Relaxed structures from a DFT study of these cases:
- the reaction Al* + CF3COOH(g) → Al(CF3COO)* + H* (on O) at a top Al atom (originally bonded to 3 O) on bare α-Al2O3(0001)
- a top Al atom (originally bonded to 3 O) carrying 1 CF3COO (the surface has 1 H on its O atoms) on bare α-Al2O3(0001)

They can include metastable forms and reference structures, such as a clean host or a free molecule. Learned potentials proposed many of the starting structures, and made any amorphous part.

A slab (Al56C2F3HO86), relaxed in r2SCAN+rVV10 with the first 35 atoms held:
148
Lattice="12.5758 0 0 -6.2879 10.891 0 0 0 27.5" pbc="T T F"
Al 0.001 0 6
Al 8.085 1.556 6
Al 3.594 3.112 6
Al -0.897 4.668 6
Al 7.187 6.224 6
Al 2.696 7.78 6
Al -1.796 9.335 6
O 11.002 0.59 6.137
O 1.299 1.069 6.137
O 3.871 1.453 6.137
O 6.511 2.146 6.137
O 9.383 2.625 6.137
O -0.621 3.009 6.137
O 2.019 3.702 6.137
O 4.892 4.181 6.137
O 7.464 4.565 6.137
O -2.472 5.258 6.137
O 0.401 5.737 6.137
O 2.972 6.121 6.137
O 5.612 6.814 6.137
O -4.091 7.293 6.137
O -1.519 7.677 6.137
O 1.121 8.369 6.137
O 3.994 8.848 6.137
O 6.565 9.233 6.137
O -3.37 9.925 6.137
O -0.498 10.404 6.137
O 2.074 10.789 6.137
Al 5.391 1.038 7.002
Al 0.899 2.594 7.002
Al 8.984 4.149 7.002
Al 4.492 5.705 7.002
Al 0.001 7.261 7.002
Al -4.491 8.817 7.002
Al 3.594 10.373 7.002
Al 2.694 0.521 7.286
Al 10.777 2.07 7.287
Al 6.291 3.629 7.287
Al 1.802 5.181 7.283
Al -2.703 6.744 7.278
Al 5.393 8.299 7.284
Al 0.904 9.86 7.285
O 4.277 0.076 8.272
O 6.793 0.56 8.28
O 9.591 0.922 8.278
O -0.213 1.624 8.291
O 2.296 2.126 8.287
O 5.102 2.492 8.285
O 7.871 3.169 8.278
O 10.381 3.663 8.275
O 0.606 4.067 8.305
O 3.375 4.729 8.281
O 5.889 5.228 8.27
O 8.704 5.598 8.269
O -1.101 6.278 8.277
O 1.403 6.786 8.291
O 4.208 7.155 8.275
O 6.974 7.846 8.265
O -3.066 8.343 8.287
O -0.293 8.711 8.282
O 2.466 9.379 8.3
O 4.988 9.895 8.282
O -4.776 10.273 8.283
Al 8.089 1.554 9.184
Al 3.596 3.116 9.186
Al -0.932 4.647 9.166
Al 7.187 6.222 9.154
Al 2.726 7.761 9.195
Al -1.796 9.378 9.181
Al 6.28 10.889 9.187
Al -0.001 7.26 9.479
Al 5.396 1.054 9.595
Al 0.907 2.591 9.6
Al 8.971 4.14 9.618
Al 4.506 5.696 9.592
Al -4.493 8.83 9.597
Al 3.59 10.373 9.597
O 7.453 4.78 10.439
O -2.263 5.157 10.449
O 8.299 7.189 10.409
O 8.369 0.1 10.487
O 11.172 0.479 10.491
O 1.122 0.969 10.496
O 3.878 1.66 10.486
O 6.693 2.039 10.482
O 9.207 2.511 10.461
O -0.609 3.237 10.481
O 2.19 3.6 10.496
O 4.711 4.082 10.485
O 2.999 6.326 10.476
O 5.791 6.704 10.463
O -1.438 7.821 10.529
O 1.217 8.211 10.546
O 3.796 8.742 10.485
O 6.566 9.45 10.459
O -3.165 9.806 10.465
O -0.685 10.319 10.466
O 0.201 5.754 10.602
Al -2.767 6.745 11.385
Al 2.698 0.496 11.499
Al 10.759 2.082 11.506
Al 6.322 3.635 11.49
Al 1.834 5.182 11.54
Al 5.428 8.291 11.477
Al 0.897 9.897 11.518
Al 7.204 6.211 11.725
Al 8.099 1.596 11.774
Al 3.608 3.099 11.765
Al -0.927 4.61 11.765
Al 2.747 7.771 11.81
Al -1.799 9.345 11.792
Al -6.265 10.872 11.774
Al 0.091 7.305 12.054
O 8.748 5.783 12.52
O 6.976 0.476 12.641
O 9.609 1.144 12.643
O -0.394 1.521 12.629
O 2.478 1.993 12.637
O 5.127 2.698 12.634
O 7.718 3.114 12.617
O 10.501 3.588 12.635
O 0.608 4.237 12.63
O 6.094 5.119 12.625
O -1.245 6.232 12.632
O 1.594 6.67 12.606
O 4.262 7.35 12.643
O 6.827 7.742 12.577
O -2.931 8.203 12.564
O -0.265 8.908 12.578
O 2.317 9.314 12.617
O 5.18 9.772 12.631
O -4.749 10.413 12.641
O -2.187 10.866 12.648
O 3.221 4.62 12.652
Al 5.399 1.045 12.815
Al 0.906 2.584 12.803
Al 4.52 5.691 12.805
Al 3.611 10.38 12.781
Al -4.471 8.766 13.035
Al 8.951 4.177 13.172
H -1.538 6.289 13.575
O 8.81 4.747 14.914
F -4.384 8.194 14.956
C -3.389 5.948 15.138
O -2.282 6.445 15.062
F 6.831 6.516 15.382
C 8.054 6.911 15.627
F 8.182 7.219 16.902

A slab (Al56C2F3HO86), relaxed in r2SCAN+rVV10 with the first 35 atoms held:
148
Lattice="12.5758 0 0 -6.2879 10.891 0 0 0 27.5" pbc="T T F"
Al 0.001 0 6
Al 8.085 1.556 6
Al 3.594 3.112 6
Al -0.897 4.668 6
Al 7.187 6.224 6
Al 2.696 7.78 6
Al -1.796 9.335 6
O 11.002 0.59 6.137
O 1.299 1.069 6.137
O 3.871 1.453 6.137
O 6.511 2.146 6.137
O 9.383 2.625 6.137
O -0.621 3.009 6.137
O 2.019 3.702 6.137
O 4.892 4.181 6.137
O 7.464 4.565 6.137
O -2.472 5.258 6.137
O 0.401 5.737 6.137
O 2.972 6.121 6.137
O 5.612 6.814 6.137
O -4.091 7.293 6.137
O -1.519 7.677 6.137
O 1.121 8.369 6.137
O 3.994 8.848 6.137
O 6.565 9.233 6.137
O -3.37 9.925 6.137
O -0.498 10.404 6.137
O 2.074 10.789 6.137
Al 5.391 1.038 7.002
Al 0.899 2.594 7.002
Al 8.984 4.149 7.002
Al 4.492 5.705 7.002
Al 0.001 7.261 7.002
Al -4.491 8.817 7.002
Al 3.594 10.373 7.002
Al 2.695 0.523 7.285
Al 10.776 2.07 7.286
Al 6.29 3.63 7.286
Al 1.805 5.182 7.286
Al -2.703 6.744 7.276
Al 5.391 8.297 7.284
Al 0.904 9.859 7.285
O 4.274 0.072 8.276
O 6.793 0.554 8.276
O 9.592 0.92 8.275
O -0.213 1.63 8.291
O 2.296 2.131 8.291
O 5.102 2.487 8.278
O 7.873 3.168 8.274
O 10.382 3.663 8.275
O 0.606 4.071 8.314
O 3.373 4.73 8.282
O 5.889 5.228 8.264
O 8.707 5.602 8.268
O -1.101 6.277 8.282
O 1.398 6.785 8.293
O 4.207 7.156 8.275
O 6.978 7.85 8.262
O -3.067 8.345 8.287
O -0.296 8.71 8.283
O 2.467 9.376 8.303
O 4.99 9.896 8.284
O -4.775 10.277 8.284
Al 7.182 6.222 9.148
Al 12.569 0.007 9.185
Al 8.088 1.55 9.176
Al 3.605 3.12 9.187
Al -0.936 4.644 9.168
Al 2.726 7.755 9.2
Al -1.798 9.374 9.184
Al -0.003 7.26 9.479
Al 5.394 1.049 9.591
Al 0.914 2.604 9.605
Al 8.97 4.135 9.614
Al 4.505 5.699 9.616
Al -4.497 8.834 9.584
Al 3.593 10.367 9.598
O 7.457 4.784 10.419
O -2.258 5.154 10.449
O 5.808 6.712 10.445
O 8.304 7.203 10.414
O 8.371 0.093 10.484
O 11.175 0.482 10.489
O 1.123 0.981 10.494
O 3.879 1.661 10.484
O 6.693 2.029 10.463
O 9.216 2.506 10.453
O -0.608 3.244 10.494
O 2.193 3.612 10.514
O 4.714 4.069 10.465
O 2.988 6.334 10.471
O -1.451 7.825 10.529
O 3.799 8.738 10.489
O 6.572 9.451 10.465
O -3.173 9.799 10.481
O -0.687 10.313 10.468
O 0.196 5.775 10.638
O 1.209 8.208 10.552
Al -2.769 6.736 11.366
Al 2.707 0.52 11.491
Al 10.752 2.088 11.514
Al 6.318 3.638 11.464
Al 5.418 8.274 11.477
Al 0.906 9.886 11.519
Al 1.869 5.191 11.574
Al 7.201 6.202 11.715
Al 8.098 1.583 11.756
Al 3.625 3.131 11.776
Al -0.924 4.606 11.781
Al 2.776 7.749 11.826
Al -1.789 9.346 11.795
Al -6.278 10.884 11.764
Al 0.115 7.302 12.035
O 8.76 5.775 12.5
O 6.979 0.466 12.635
O 9.607 1.14 12.639
O -0.395 1.532 12.627
O 2.492 2.01 12.638
O 5.138 2.698 12.627
O 7.713 3.104 12.559
O 0.616 4.244 12.649
O 6.103 5.111 12.597
O -1.246 6.247 12.644
O 1.604 6.674 12.63
O 4.283 7.318 12.645
O 6.822 7.734 12.579
O -2.913 8.197 12.605
O -0.261 8.896 12.581
O 2.327 9.302 12.618
O 5.182 9.772 12.626
O -4.752 10.445 12.63
O -2.184 10.867 12.646
O 10.489 3.602 12.665
O 3.273 4.653 12.672
Al 5.405 1.046 12.802
Al 0.915 2.587 12.797
Al 3.613 10.376 12.789
Al -4.478 8.788 12.887
Al 4.576 5.693 13.088
Al 8.911 4.177 13.166
H -1.63 6.385 13.516
O 8.4 4.545 14.874
F 5.072 5.69 14.969
C 7.567 5.486 15.158
O 7.72 6.682 15.212
F 5.915 3.686 15.341
C 6.167 4.939 15.616
F 5.951 5.172 16.894

A slab (Al56C2F3HO86), relaxed in r2SCAN+rVV10 with the first 35 atoms held:
148
Lattice="12.5758 0 0 -6.2879 10.891 0 0 0 27.5" pbc="T T F"
Al 0.001 0 6
Al 8.085 1.556 6
Al 3.594 3.112 6
Al -0.897 4.668 6
Al 7.187 6.224 6
Al 2.696 7.78 6
Al -1.796 9.335 6
O 11.002 0.59 6.137
O 1.299 1.069 6.137
O 3.871 1.453 6.137
O 6.511 2.146 6.137
O 9.383 2.625 6.137
O -0.621 3.009 6.137
O 2.019 3.702 6.137
O 4.892 4.181 6.137
O 7.464 4.565 6.137
O -2.472 5.258 6.137
O 0.401 5.737 6.137
O 2.972 6.121 6.137
O 5.612 6.814 6.137
O -4.091 7.293 6.137
O -1.519 7.677 6.137
O 1.121 8.369 6.137
O 3.994 8.848 6.137
O 6.565 9.233 6.137
O -3.37 9.925 6.137
O -0.498 10.404 6.137
O 2.074 10.789 6.137
Al 5.391 1.038 7.002
Al 0.899 2.594 7.002
Al 8.984 4.149 7.002
Al 4.492 5.705 7.002
Al 0.001 7.261 7.002
Al -4.491 8.817 7.002
Al 3.594 10.373 7.002
Al 2.69 0.517 7.285
Al 10.784 2.075 7.282
Al 6.292 3.636 7.278
Al 1.796 5.19 7.283
Al -2.695 6.74 7.288
Al 5.39 8.3 7.287
Al 0.902 9.849 7.284
O 4.279 0.057 8.291
O 6.787 0.567 8.276
O 9.602 0.934 8.269
O -0.202 1.616 8.272
O 2.317 2.111 8.293
O 5.093 2.488 8.287
O 7.86 3.168 8.278
O 10.382 3.67 8.277
O 0.621 4.047 8.275
O 3.374 4.738 8.274
O 5.89 5.227 8.279
O 8.69 5.597 8.282
O -1.106 6.295 8.275
O 1.402 6.796 8.285
O 4.203 7.158 8.28
O 6.971 7.835 8.29
O -3.094 8.331 8.285
O -0.293 8.731 8.301
O 2.48 9.398 8.279
O 4.998 9.892 8.28
O -4.777 10.262 8.28
Al 8.106 1.55 9.147
Al 0.005 -0.001 9.176
Al 3.584 3.139 9.18
Al -0.892 4.67 9.162
Al 7.181 6.216 9.185
Al 2.697 7.788 9.187
Al -1.822 9.322 9.196
Al 5.389 1.037 9.514
Al 0.905 2.583 9.597
Al 8.995 4.156 9.609
Al 4.483 5.73 9.578
Al 0.007 7.271 9.595
Al -4.502 8.798 9.597
Al 3.606 10.362 9.606
O 8.366 0.107 10.44
O -0.606 3.218 10.442
O 4.688 4.098 10.449
O -2.275 5.167 10.44
O 11.188 0.486 10.454
O 1.124 0.956 10.474
O 3.938 1.624 10.547
O 6.655 2.033 10.493
O 9.163 2.521 10.468
O 2.216 3.575 10.475
O 7.461 4.756 10.469
O 0.231 5.648 10.476
O 2.983 6.329 10.486
O 5.784 6.686 10.494
O 8.301 7.17 10.498
O -1.502 7.898 10.493
O 1.299 8.273 10.496
O 3.812 8.736 10.469
O 6.569 9.426 10.487
O -3.205 9.789 10.479
O -0.68 10.389 10.551
Al 10.784 2.08 11.448
Al 6.239 3.669 11.367
Al 2.66 0.489 11.516
Al 1.803 5.189 11.479
Al -2.698 6.697 11.496
Al 5.385 8.3 11.493
Al 0.938 9.855 11.523
Al 8.129 1.51 11.699
Al -0.894 4.658 11.724
Al 3.581 3.106 11.798
Al 7.219 6.188 11.786
Al 2.71 7.809 11.778
Al -1.815 9.304 11.8
Al 6.26 10.884 11.758
Al 5.362 0.997 12.228
O -2.031 3.558 12.518
O 6.966 0.488 12.586
O 9.611 1.147 12.599
O -0.405 1.525 12.603
O 2.443 2.006 12.638
O 5.168 2.682 12.567
O 0.625 4.244 12.607
O 3.205 4.638 12.633
O 6.069 5.08 12.618
O -1.289 6.174 12.626
O 1.589 6.68 12.629
O 4.221 7.364 12.641
O 6.788 7.717 12.641
O -2.935 8.188 12.643
O -0.266 8.91 12.633
O 2.342 9.345 12.648
O 5.139 9.79 12.627
O -4.799 10.454 12.637
O -2.223 10.842 12.613
O 7.717 3.097 12.68
O 8.721 5.716 12.651
Al 4.503 5.709 12.76
Al 0.008 7.249 12.781
Al -4.503 8.8 12.801
Al 0.87 2.594 12.88
Al 3.613 10.415 13.065
Al 9.125 4.151 13.237
H 7.113 2.881 13.409
O 9.219 3.452 14.896
F 9.962 0.017 14.965
C 10.054 2.503 15.195
F 8.062 1.087 15.268
O -1.323 2.521 15.29
C 9.326 1.174 15.601
F 9.473 0.916 16.884

A slab (Al56C2F3HO86), relaxed in r2SCAN+rVV10 with the first 35 atoms held:
148
Lattice="12.5758 0 0 -6.2879 10.891 0 0 0 27.5" pbc="T T F"
Al 0.001 0 6
Al 8.085 1.556 6
Al 3.594 3.112 6
Al -0.897 4.668 6
Al 7.187 6.224 6
Al 2.696 7.78 6
Al -1.796 9.335 6
O 11.002 0.59 6.137
O 1.299 1.069 6.137
O 3.871 1.453 6.137
O 6.511 2.146 6.137
O 9.383 2.625 6.137
O -0.621 3.009 6.137
O 2.019 3.702 6.137
O 4.892 4.181 6.137
O 7.464 4.565 6.137
O -2.472 5.258 6.137
O 0.401 5.737 6.137
O 2.972 6.121 6.137
O 5.612 6.814 6.137
O -4.091 7.293 6.137
O -1.519 7.677 6.137
O 1.121 8.369 6.137
O 3.994 8.848 6.137
O 6.565 9.233 6.137
O -3.37 9.925 6.137
O -0.498 10.404 6.137
O 2.074 10.789 6.137
Al 5.391 1.038 7.002
Al 0.899 2.594 7.002
Al 8.984 4.149 7.002
Al 4.492 5.705 7.002
Al 0.001 7.261 7.002
Al -4.491 8.817 7.002
Al 3.594 10.373 7.002
Al 2.695 0.522 7.284
Al 10.777 2.071 7.284
Al 6.291 3.63 7.287
Al 1.803 5.182 7.282
Al -2.702 6.742 7.28
Al 5.392 8.297 7.285
Al 0.904 9.86 7.285
O 4.273 0.072 8.276
O 6.792 0.558 8.278
O 9.592 0.92 8.275
O -0.212 1.624 8.282
O 2.297 2.128 8.283
O 5.102 2.491 8.281
O 7.869 3.171 8.277
O 10.38 3.665 8.271
O 0.607 4.069 8.299
O 3.377 4.731 8.28
O 5.89 5.23 8.274
O 8.702 5.603 8.276
O -1.102 6.281 8.279
O 1.402 6.786 8.291
O 4.21 7.155 8.277
O 6.979 7.843 8.274
O -3.067 8.341 8.295
O -0.295 8.709 8.286
O 2.468 9.378 8.298
O 4.993 9.893 8.283
O -4.774 10.27 8.283
Al 12.573 0.003 9.178
Al 8.088 1.554 9.18
Al 3.598 3.119 9.182
Al -0.932 4.648 9.161
Al 7.186 6.219 9.172
Al 2.724 7.76 9.195
Al -1.794 9.375 9.185
Al 0 7.259 9.49
Al 5.397 1.052 9.595
Al 0.91 2.599 9.594
Al 8.97 4.14 9.62
Al 4.507 5.698 9.596
Al -4.49 8.821 9.584
Al 3.589 10.371 9.597
O 9.206 2.506 10.449
O 7.455 4.784 10.446
O -2.266 5.157 10.445
O 8.366 0.098 10.481
O 11.178 0.48 10.478
O 1.121 0.975 10.477
O 3.876 1.663 10.477
O 6.691 2.037 10.475
O -0.606 3.238 10.463
O 2.194 3.605 10.488
O 4.714 4.081 10.483
O 2.997 6.329 10.474
O 5.795 6.705 10.475
O 8.303 7.199 10.451
O 1.222 8.214 10.544
O 3.797 8.741 10.483
O 6.578 9.441 10.473
O -3.175 9.795 10.482
O -0.69 10.313 10.465
O 0.202 5.749 10.596
O -1.439 7.815 10.553
Al -2.758 6.717 11.426
Al 2.702 0.523 11.48
Al 10.757 2.086 11.492
Al 6.322 3.631 11.491
Al 1.833 5.184 11.535
Al 5.412 8.288 11.479
Al 0.9 9.894 11.517
Al 0.004 0.003 11.754
Al 8.097 1.591 11.767
Al 3.611 3.109 11.762
Al -0.919 4.606 11.75
Al 7.208 6.193 11.761
Al 2.737 7.772 11.806
Al -1.788 9.348 11.799
Al 0.071 7.295 12.088
O 6.973 0.474 12.636
O 9.61 1.141 12.631
O -0.396 1.531 12.618
O 2.478 2.006 12.627
O 5.125 2.695 12.63
O 7.718 3.111 12.599
O -2.063 3.575 12.598
O 0.611 4.238 12.623
O 3.219 4.626 12.65
O 6.082 5.112 12.637
O 8.745 5.758 12.56
O -1.26 6.212 12.641
O 1.588 6.669 12.605
O 4.252 7.352 12.644
O 6.813 7.733 12.617
O -2.917 8.204 12.607
O -0.259 8.91 12.586
O 2.319 9.315 12.618
O 5.178 9.779 12.621
O -4.759 10.467 12.617
O -2.188 10.873 12.639
Al 5.4 1.046 12.836
Al 0.905 2.588 12.815
Al 4.514 5.695 12.833
Al -4.481 8.81 12.805
Al 3.609 10.38 12.806
Al 8.972 4.143 13.178
H -1.575 6.16 13.6
O 8.998 4.321 14.974
O -2.049 5.979 15.095
C -2.905 5.238 15.56
C 9.275 5.4 17.046
F 8.013 5.865 17.115
F 9.32 4.227 17.689
F -2.508 6.258 17.682
